Relaxed crystal structures

Sr3Al2Ge4 (C2/m), relaxed in r2SCAN:
{"group": "C2/m", "cell": {"a": 12.733, "b": 4.176, "c": 8.881, "beta": 110.51}, "sites": [["Sr", "2a", 0, 0, 0], ["Sr", "4i", 0.395, 0, 0.3138], ["Al", "4i", 0.2946, 0, 0.649], ["Ge", "4i", 0.1077, 0, 0.3912], ["Ge", "4i", 0.2882, 0, 0.9444]]}

SrZn4Al (Cmmm), relaxed in r2SCAN:
{"group": "Cmmm", "cell": {"a": 5.531, "b": 9.571, "c": 4.196}, "sites": [["Sr", "2a", 0, 0, 0], ["Zn", "4i", 0, 0.3284, 0], ["Zn", "4f", 0.25, 0.25, 0.5], ["Al", "2c", 0.5, 0, 0.5]]}

SrZn4Al (Cmmm), relaxed in PBEsol:
{"group": "Cmmm", "cell": {"a": 5.469, "b": 9.528, "c": 4.176}, "sites": [["Sr", "2a", 0, 0, 0], ["Zn", "4i", 0, 0.3273, 0], ["Zn", "4f", 0.25, 0.25, 0.5], ["Al", "2c", 0.5, 0, 0.5]]}

SrCd4Al (Cmmm), relaxed in PBEsol:
{"group": "Cmmm", "cell": {"a": 6.014, "b": 10.028, "c": 4.643}, "sites": [["Sr", "2a", 0, 0, 0], ["Cd", "4i", 0, 0.3398, 0], ["Cd", "4f", 0.25, 0.25, 0.5], ["Al", "2c", 0.5, 0, 0.5]]}

Sr2AlSn5 (P4/mmm), relaxed in r2SCAN:
{"group": "P4/mmm", "cell": {"a": 4.783, "c": 9.614}, "sites": [["Sr", "1a", 0, 0, 0], ["Sr", "1b", 0, 0, 0.5], ["Al", "1c", 0.5, 0.5, 0], ["Sn", "1d", 0.5, 0.5, 0.5], ["Sn", "4i", 0, 0.5, 0.2429]]}

SrSn3 (Pm-3m), relaxed in r2SCAN:
{"group": "Pm-3m", "cell": {"a": 4.846}, "sites": [["Sr", "1a", 0, 0, 0], ["Sn", "3c", 0, 0.5, 0.5]]}

Sr2In5Al (P4/mmm), relaxed in PBEsol:
{"group": "P4/mmm", "cell": {"a": 4.709, "c": 9.422}, "sites": [["Sr", "1a", 0, 0, 0], ["Sr", "1b", 0, 0, 0.5], ["Al", "1c", 0.5, 0.5, 0], ["In", "1d", 0.5, 0.5, 0.5], ["In", "4i", 0, 0.5, 0.2436]]}

SrIn6Al (Fm-3m), relaxed in PBEsol:
{"group": "Fm-3m", "cell": {"a": 9.337}, "sites": [["Sr", "4a", 0, 0, 0], ["Al", "4b", 0.5, 0.5, 0.5], ["In", "24d", 0, 0.25, 0.25]]}

Sr2In5Al (P4/mmm), relaxed in r2SCAN:
{"group": "P4/mmm", "cell": {"a": 4.772, "c": 9.55}, "sites": [["Sr", "1a", 0, 0, 0], ["Sr", "1b", 0, 0, 0.5], ["Al", "1c", 0.5, 0.5, 0], ["In", "1d", 0.5, 0.5, 0.5], ["In", "4i", 0, 0.5, 0.2431]]}
